Relaxed structures: amorphous La54Zr36Nb10 oxide

A learned potential made each cell by melting and quenching, and DFT then relaxed it at 0 K.

A cell of the glass, with its volume free (La20Nb4O66Zr13), relaxed in r2SCAN+rVV10:
103
Lattice="11.605 0 0 0 11.605 0 0 0 11.605" pbc="T T T"
La 10.281 4.951 0.172
O 6.031 9.994 0.23
Zr 6.046 5.681 0.414
O 7.949 6.634 0.364
O 5.403 7.538 0.714
Zr 10.501 8.442 0.816
O 5.362 0.754 0.99
La 0.993 2.429 0.953
La 4.301 2.815 1.029
Zr 7.261 8.555 1.048
O 3.165 9.404 0.966
O 6.589 3.783 1.223
La 2.094 6.269 1.242
Zr 1.603 10.526 1.428
O 11.194 6.628 1.597
O 10.665 3.439 1.808
O 2.44 4.162 2.116
O 2.851 0.928 2.292
O 9.153 8.533 2.25
O 0.272 0.354 2.4
O 0.337 9.123 2.394
La 4.855 10.669 2.409
O 6.185 5.905 2.718
O 6.485 9.077 2.83
Zr 6.713 4.106 3.307
O 4.94 3.127 3.385
O 2.545 10.281 3.435
O 2.273 6.925 3.502
La 10.147 6.361 3.692
La 10.119 10.425 3.692
Nb 1.831 0.727 3.933
La 10.401 2.57 3.931
O 1.191 2.48 4.03
O 8.747 4.334 3.975
O 9.036 0.717 4.102
Zr 1.517 8.596 4.169
O 5.497 0.171 4.451
La 2.43 4.602 4.454
La 6.275 7.454 4.597
O 8.502 7.513 4.671
O 0.491 11.302 4.88
O 0.018 4.863 4.991
O 11.299 8.238 4.975
Zr 5.007 2.098 5.237
O 6.986 2.646 5.164
O 6.68 5.167 5.336
O 3.059 0.919 5.358
O 4.026 3.735 5.911
O 2.358 9.261 5.942
Nb 8.226 4.218 6.099
O 4.472 7.09 6.105
O 9.739 10.462 6.088
La 7.987 0.523 6.179
La 4.477 10.674 6.177
O 9.515 2.745 6.279
O 1.828 6.381 6.325
O 6.708 9.706 6.367
O 9.509 5.566 6.65
La 9.308 8.247 6.608
Zr 0.094 5.626 6.901
La 0.42 10.429 6.979
O 5.226 1.099 7.071
Zr 3.002 7.724 7.295
O 7.116 7.191 7.41
La 5.184 5.179 7.484
O 7.311 3.899 7.691
O 11.253 7.375 7.941
O 4.566 9.087 8.036
Nb 6.49 8.89 8.199
O 0.749 4.377 8.28
O 1.058 0.707 8.385
O 9 0.859 8.437
La 10.768 2.546 8.494
O 1.842 9.138 8.629
O 3.72 3.841 8.654
O 8.5 8.956 8.698
O 3.506 6.473 8.791
La 3.492 1.61 8.894
O 10.821 10.164 9.145
O 6.744 10.664 9.118
La 8.287 6.497 9.479
O 9.461 4.117 9.723
Zr 0.389 8.175 9.681
Zr 8.756 10.765 9.709
O 6.266 7.888 9.809
La 7.488 2.811 9.884
Zr 2.557 4.81 9.955
O 4.239 11.118 9.994
O 6.61 5.024 10.148
Zr 0.477 11.497 10.152
O 5.399 1.925 10.271
O 10.999 1.422 10.616
O 1.8 7.134 10.634
La 4.063 8.629 10.561
O 10.403 7.278 10.687
O 2.645 2.841 10.778
Nb 5.83 0.065 10.863
O 7.735 0.6 10.861
O 0.873 4.666 11.315
O 0.363 9.637 11.412
O 1.835 0.271 11.507
O 3.985 5.203 11.501
O 8.879 9.56 11.481

A cell of the glass, with its volume free (La19Nb3O62Zr13), relaxed in r2SCAN+rVV10:
97
Lattice="11.2507 0 0 0 11.2507 0 0 0 11.2507" pbc="T T T"
O 8.626 8.892 0.21
O 2.233 4.859 0.292
Zr 0.119 4.308 0.377
O 2.047 8.131 0.459
Zr 5.792 1.203 0.715
O 4.261 2.653 1.072
O 11.067 6.216 1.153
O 1.111 2.7 1.333
O 4.023 11.046 1.301
Zr 2.517 1.128 1.392
O 9.854 3.499 1.398
O 7.891 6.637 1.4
O 6.882 10.77 1.352
Zr 6.906 8.672 1.54
La 6.941 4.31 1.585
O 9.769 0.098 2.045
Nb 1.3 7.62 2.106
Zr 10.703 1.947 2.478
O 6.703 1.953 2.463
O 5.19 8.409 2.556
O 10.9 8.419 2.56
O 1.084 0.427 2.697
La 2.9 3.986 2.692
O 5.099 4.715 2.9
O 2.026 6.164 3.135
Zr 7.969 0.208 3.166
O 2.211 8.782 3.242
O 7.917 9.06 3.26
O 3.394 1.641 3.422
La 9.138 6.839 3.504
O 9.018 1.945 3.711
La 4.039 10.41 3.781
O 0.363 2.904 3.989
La 4.324 6.846 4.02
O 7.882 4.892 4.176
La 11.175 10.192 4.178
O 6.207 0.106 4.377
La 5.747 2.583 4.504
O 10.523 5.648 4.764
O 8.936 10.809 4.95
O 3.041 4.118 5.067
La 9.653 3.48 5.271
O 4.791 8.772 5.42
La 1.968 1.885 5.482
O 5.459 5.737 5.587
O 2.43 10.614 5.556
La 1.278 5.707 5.665
O 8.2 7.292 5.687
La 7.113 9.382 5.674
O 0.143 0.521 6.11
Zr 7.3 5.47 6.15
O 7.05 3.384 6.284
O 4.417 1.833 6.424
O 0.077 8.937 6.352
O 3.161 6.782 6.574
O 0.593 3.635 6.707
La 4.21 4.437 7.126
Zr 1.326 10.26 7.186
La 9.45 0.384 7.401
O 9.063 5.154 7.379
Zr 4.153 8.353 7.364
O 8.454 9.544 7.625
La 9.711 7.542 7.652
O 9.444 2.655 7.836
O 6.742 0.921 7.872
O 0.363 6.082 7.871
O 6.085 8.05 7.896
O 2.464 1.004 8.043
O 4.591 10.368 7.954
Nb 4.897 0.988 8.072
O 6.267 5.252 8.126
Zr 10.718 4.211 8.275
O 2.342 9.025 8.451
La 7.359 3.228 8.828
O 0.205 11.135 8.817
O 4.877 2.781 8.941
O 2.876 4.717 8.964
O 4.042 7.359 9.326
Nb 1.384 1.304 9.548
La 7.178 10.003 9.534
Zr 5.995 6.727 9.582
La 1.761 6.789 9.59
O 8.062 6.921 9.605
O 8.934 0.108 9.832
O 0.338 2.897 9.781
O 10.739 8.054 9.977
O 5.268 0.261 10.147
O 10.218 5.141 10.139
O 2.826 1.986 10.533
Zr 3.811 3.891 10.539
La 3.733 9.604 10.633
O 5.458 5.122 10.84
O 5.869 8.464 10.911
O 1.501 0.014 11.068
O 6.892 2.616 11.08
Zr 9.416 7.008 11.08
La 10.428 10.315 11.118

A cell of the glass, with its volume free (La20Nb4O66Zr13), relaxed in r2SCAN+rVV10:
103
Lattice="11.5352 0 0 0 11.5352 0 0 0 11.5352" pbc="T T T"
Nb 3.232 1.823 0.041
O 10.554 5.467 0.049
La 0.769 9.548 0.054
O 4.343 3.302 0.239
O 7.529 5.555 0.252
O 7.698 8.308 0.284
O 4.717 0.682 0.375
La 10.896 3.061 0.376
Nb 8.951 6.872 0.448
La 6.862 2.077 0.455
O 1.784 7.245 0.686
O 4.301 9.573 0.833
O 7.558 11.22 0.76
O 10.287 10.535 0.939
O 4.696 6.644 1.095
O 1.644 4.495 1.522
O 9.106 1.72 1.686
O 2.574 1.775 1.853
Zr 3.3 8.04 1.862
La 6.359 9.378 2.06
Nb 9.113 11.382 2.066
O 1.783 9.551 2.18
La 0.199 6.081 2.32
O 9.308 6.745 2.264
O 6.545 2.982 2.543
O 10.956 3.799 2.566
La 6.118 5.218 2.553
La 3.443 11.215 2.582
O 8.123 10.167 3.232
O 6.932 7.418 3.345
O 2.241 7.121 3.404
O 4.43 8.863 3.439
La 1.874 3.322 3.503
O 9.949 0.318 3.723
O 4.166 4.361 3.794
O 5.276 0.069 3.856
La 9.708 2.646 4.025
O 8.013 5.204 4.269
O 10.077 8.168 4.346
La 0.926 8.99 4.32
Nb 8.47 7.158 4.406
La 5.542 2.294 4.635
O 0.612 5.356 4.628
O 0.442 1.957 4.685
O 2.37 10.79 4.717
La 3.239 6.108 5.179
O 7.686 2.614 5.546
La 9.053 10.466 5.452
La 5.187 9.779 5.624
O 3.194 1.653 5.739
Zr 1.312 0.581 5.805
O 7.644 8.279 5.828
O 11.448 10.598 5.771
O 10.125 3.919 6.114
O 5.807 4.523 6.201
O 9.161 6.299 6.182
O 7.043 11.345 6.227
Zr 7.913 4.529 6.281
O 1.013 7.654 6.282
Zr 11.399 5.817 6.423
O 4.085 7.845 6.371
O 1.847 5.262 7.029
O 9.502 0.984 7.069
O 5.638 2.129 7.502
Zr 7.47 1.167 7.565
O 0.91 2.266 7.62
Zr 3.769 1.245 7.652
O 4.625 10.983 7.66
Zr 10.372 2.659 7.757
Zr 8.467 7.622 7.817
La 0.063 9.438 7.807
O 9.287 9.497 7.822
O 1.755 11.432 7.781
O 10.58 7.215 8.013
O 8.361 3.255 8.105
O 7.224 5.678 8.057
O 3.507 3.331 8.209
Zr 5.332 4.24 8.168
La 2.904 7.452 8.349
O 11.079 4.653 8.467
Zr 1.629 3.98 8.586
O 4.379 5.78 9.103
O 7.182 8.607 9.11
O 7.268 0.283 9.385
Zr 0.992 0.821 9.534
O 0.994 8.211 9.583
O 3.389 0.972 9.664
O 10.857 1.98 9.667
O 11.234 10.78 9.714
Zr 8.168 4.528 9.802
O 1.558 5.67 9.75
O 8.923 6.487 9.799
O 4.285 8.529 9.766
O 6.31 3.849 9.911
Zr 11.225 6.582 9.858
La 5.02 10.641 10.005
La 5.974 7.082 10.331
La 8.793 10.198 10.253
O 1.795 2.905 10.483
O 8.775 3.125 10.994
O 10.373 8.048 11.2
O 1.643 0.289 11.381
La 3.024 5.255 11.508

A cell of the glass, with its volume free (La19Nb3O62Zr13), relaxed in r2SCAN+rVV10:
97
Lattice="11.1641 0 0 0 11.1641 0 0 0 11.1641" pbc="T T T"
O 2.708 8.909 0.185
O 4.913 6.486 0.437
La 0.646 7.521 0.412
O 10.737 10.417 0.485
La 7.194 7.761 0.711
O 11.125 5.021 0.808
Zr 7.364 2.46 0.962
La 0.747 2.792 1.105
O 5.966 3.985 1.237
O 8.117 0.569 1.32
O 8.363 5.727 1.311
Zr 3.294 10.459 1.442
O 2.839 3.801 1.472
Nb 3.593 5.54 1.513
O 5.171 9.876 1.837
O 5.737 1.388 1.939
O 2.439 6.818 2.093
O 8.129 9.406 2.345
Zr 9.771 10.709 2.256
O 2.598 1.023 2.379
Zr 9.951 5.376 2.468
O 8.576 3.302 2.555
O 10.768 7.196 2.61
O 10.821 1.284 2.712
Zr 6.739 11.086 2.864
O 6.591 7.203 2.957
O 2.453 9.49 3.106
La 4.218 2.578 3.158
O 4.445 5.376 3.173
O 0.028 3.826 3.267
La 6.832 4.936 3.272
La 4.556 8.162 3.499
O 8.53 0.541 3.883
O 10.596 9.778 3.987
Zr 9.546 2.321 4.142
O 8.878 5.81 4.186
La 1.478 0.246 4.286
La 8.264 8.118 4.331
La 1.059 7.779 4.384
O 6.179 9.682 4.35
O 5.993 1.193 4.631
O 2.382 2.541 4.743
O 2.175 5.717 4.815
Zr 1.174 4.099 4.989
O 7.879 3.413 5.082
O 5.002 3.58 5.523
O 10.8 1.301 5.589
O 3.677 7.97 5.608
O 3.44 11.113 5.589
O 10.415 3.706 5.706
O 6.87 6.612 6.143
Zr 6.443 10.828 6.056
Nb 6.543 2.642 6.194
O 10.745 6.941 6.201
O 7.943 9.478 6.262
La 8.855 5.257 6.531
La 4.238 5.836 6.469
O 1.179 9.282 6.476
La 9.995 10.432 6.473
O 8.016 1.103 6.568
Zr 3.347 9.574 6.871
La 3.346 1.967 7.026
O 1.468 3.751 7.072
O 5.418 9.602 7.318
O 5.683 1.275 7.395
Zr 11.088 2.474 7.388
O 1.34 1.091 7.629
O 2.129 6.19 7.622
O 6.864 3.735 7.679
Zr 0.562 7.674 7.884
La 7.019 8.009 8.124
O 9.652 8.541 8.122
O 9.595 3.553 8.247
O 3.518 11.116 8.325
O 3.664 4.046 8.584
O 4.91 6.59 8.574
O 2.717 8.558 8.579
O 10.233 0.346 8.708
La 8.259 1.667 8.957
Nb 1.939 4.84 9.002
O 0.249 6.134 9.284
O 7.751 10.354 9.481
O 7.481 6.054 9.557
O 0.437 8.902 9.599
La 1.59 10.903 9.554
O 0.946 3.362 9.685
La 5.345 11.145 9.717
La 5.713 4.578 9.843
Zr 9.634 9.66 9.89
Zr 3.898 7.693 9.998
La 9.501 5.068 10.22
O 5.55 8.772 10.168
O 6.377 2.143 10.283
O 2.658 5.864 10.538
O 8.949 2.908 10.915
O 3.323 0.445 10.961
O 9.342 7.985 10.966

A cell of the glass, with its volume free (La20Nb4O66Zr13), relaxed in r2SCAN+rVV10:
103
Lattice="11.5643 0 0 0 11.5643 0 0 0 11.5643" pbc="T T T"
O 4.566 7.094 0.01
O 7.453 9.991 0.133
O 2.197 0.036 0.277
Zr 5.61 8.864 0.274
La 9.028 0.322 0.374
O 10.232 9.47 0.397
Zr 6.35 2.401 0.55
O 11.205 5.251 0.647
Zr 0.489 10.296 0.69
O 9.838 2.849 1.115
La 2.544 6.38 1.075
O 4.556 1.563 1.317
O 1.055 8.266 1.255
O 7.274 3.939 1.358
Zr 8.657 8.571 1.421
Nb 3.742 11.413 1.404
O 11.047 0.339 1.493
O 2.544 3.867 1.659
O 6.746 8.153 1.922
O 7.345 1.231 1.972
O 4.779 9.976 2.059
La 6.173 5.811 2.174
La 0.319 3.989 2.455
O 8.924 10.397 2.578
O 4.11 6.887 2.715
O 9.893 7.531 2.759
O 0.428 10.103 2.945
O 2.92 0.242 3.002
O 1.077 6.177 3.03
La 8.478 3.051 3.221
Zr 0.318 8.053 3.242
La 6.777 10.918 3.35
Zr 10.448 11.515 3.456
La 3.65 2.645 3.64
O 10.926 2.007 3.713
O 5.333 4.109 3.699
O 7.87 5.353 3.798
O 8.617 0.858 4.354
Zr 4.078 7.872 4.411
O 1.686 3.764 4.474
O 2.065 8.337 4.455
Zr 9.361 6.41 4.714
O 5.406 0.888 4.817
O 10.48 4.535 4.801
O 6.097 7.602 4.844
O 4.402 9.902 5.034
O 11.163 7.43 5.173
O 8.564 8.315 5.303
La 1.9 10.664 5.259
O 11.01 10.9 5.269
O 1.746 1.447 5.542
Zr 0.17 2.63 5.456
La 1.502 5.901 5.491
O 3.819 6.335 5.621
O 7.178 10.522 5.647
La 6.062 5.047 5.793
Nb 5.194 11.227 6.245
Zr 8.275 0.919 6.32
O 7.721 2.838 6.366
Nb 6.919 8.463 6.374
O 8.645 5.995 6.541
O 10.237 1.856 6.728
La 10.255 9.206 6.767
O 4.792 3.505 6.923
O 3.548 0.041 7.049
O 0.647 3.935 7.194
O 1.069 9.634 7.276
O 6.217 6.967 7.441
O 5.66 9.628 7.422
La 2.841 2.443 7.47
La 9.473 4.08 7.463
O 6.479 0.631 7.555
O 1.684 6.508 7.732
O 8.156 8.801 7.893
O 9.248 11.366 7.908
O 0.964 0.986 8.438
Nb 10.707 0.912 8.727
Zr 1.267 8.274 8.703
La 6.104 2.774 8.774
O 7.511 4.599 8.811
O 10.791 7.941 8.781
O 3.301 8.663 8.897
Zr 1.092 5.001 9.018
La 4.401 6.829 9.115
O 2.929 4.281 9.173
La 8.121 6.791 9.164
La 7.038 10.442 9.223
O 3.866 1.529 9.362
O 9.851 2.456 9.421
La 2.882 10.934 9.44
O 10.458 5.254 9.481
O 6.256 8.286 9.953
O 1.587 6.561 10.31
O 10.741 11.543 10.294
O 1.101 9.5 10.395
O 0.718 3.419 10.504
O 7.199 1.401 10.603
O 5.189 3.556 10.946
Zr 10.413 3.813 11.018
La 2.967 2.805 11.107
La 10.994 7.32 11.123
O 4.593 10.527 11.121
O 8.663 7.159 11.516

A cell of the glass, with its volume free (La20Nb4O66Zr13), relaxed in r2SCAN+rVV10:
103
Lattice="11.559 0 0 0 11.559 0 0 0 11.559" pbc="T T T"
O 0.536 9.966 0.148
Zr 1.807 6.295 0.221
La 10.9 0.571 0.264
O 6.223 0.718 0.542
O 11.35 7.145 0.633
O 9.128 9.208 0.559
Zr 1.895 2.91 0.685
Zr 7.424 10.43 0.735
La 10.474 4.596 0.86
O 8.458 5.634 0.969
La 7.459 2.783 1.051
O 3.383 10.378 1.105
O 6.001 4.49 1.562
O 8.804 0.481 1.72
O 0.287 2.554 1.678
O 2.318 7.573 1.731
O 7.046 7.637 1.654
La 4.747 8.304 1.68
O 2.333 4.802 1.787
O 3.057 2.046 2.152
La 9.773 7.776 2.417
La 1.502 9.686 2.416
O 6.439 10.235 2.474
La 4.732 0.261 2.604
Zr 6.942 5.886 2.645
O 11.372 11.47 2.645
O 10.999 5.522 2.896
O 6.04 2.156 3.033
O 8.741 3.471 3.074
O 4.874 6.472 3.067
La 4.276 4.004 3.169
Nb 9.608 0.211 3.385
La 1.526 6.204 3.636
O 3.602 9.489 3.631
O 0.134 8.226 3.747
La 1.268 1.757 3.938
O 8.757 6.061 3.864
O 9.374 9.996 3.895
O 10.531 1.696 4.334
O 6.371 4.707 4.343
Zr 10.11 4.413 4.4
Zr 7.178 2.85 4.52
O 6.842 7.677 4.581
O 8.208 0.787 4.764
O 0.541 4.018 4.759
O 3.125 5.269 5.015
O 3.186 2.399 5.144
O 4.88 11.554 5.104
La 7.097 9.968 5.219
O 1.559 11.135 5.241
La 4.884 6.703 5.56
Zr 3.408 10.048 5.578
Zr 8.157 6.677 5.742
O 8.769 3.408 5.8
La 11.127 9.104 5.845
O 5.915 2.696 6.082
O 10.077 5.757 6.139
O 8.929 8.408 6.237
O 2.156 8.491 6.193
Zr 9.688 1.585 6.267
O 5.064 8.978 6.348
Zr 4.364 1.408 6.615
La 2.027 4.034 6.723
O 10.308 11.201 6.776
O 6.723 5.895 6.871
O 11.471 2.238 6.978
O 3.487 11.13 7.384
O 7.469 10.505 7.505
O 0.011 7.518 7.581
La 1.171 0.336 7.66
O 2.788 2.142 7.743
O 3.218 6.276 7.863
La 6.963 3.702 8.008
O 8.769 1.69 8.056
Nb 10.504 5.97 8.117
Zr 1.998 8.029 8.184
O 5.775 1.403 8.267
O 0.305 4.791 8.358
O 9.135 4.651 8.544
La 5.605 9.601 8.645
Zr 9.134 11.038 8.568
O 1.06 9.737 8.888
O 4.997 4.608 9.084
La 10.571 2.872 9.243
O 6.092 7.219 9.311
O 3.641 8.54 9.275
O 10.822 0.526 9.441
Nb 4.463 6.304 9.372
O 9.713 9.378 9.43
O 10.024 6.791 9.803
Nb 6.267 1.007 10.055
O 1.288 7.315 10.059
O 4.758 11.407 10.057
O 7.839 11.465 10.212
O 6.734 2.791 10.352
Zr 11.218 8.538 10.502
La 2.645 10.734 10.574
La 7.867 7.319 10.944
O 1.567 1.326 11.021
O 0.969 4.449 11.149
O 3.774 6.349 11.133
O 6.341 9.239 11.179
O 9.676 2.642 11.376
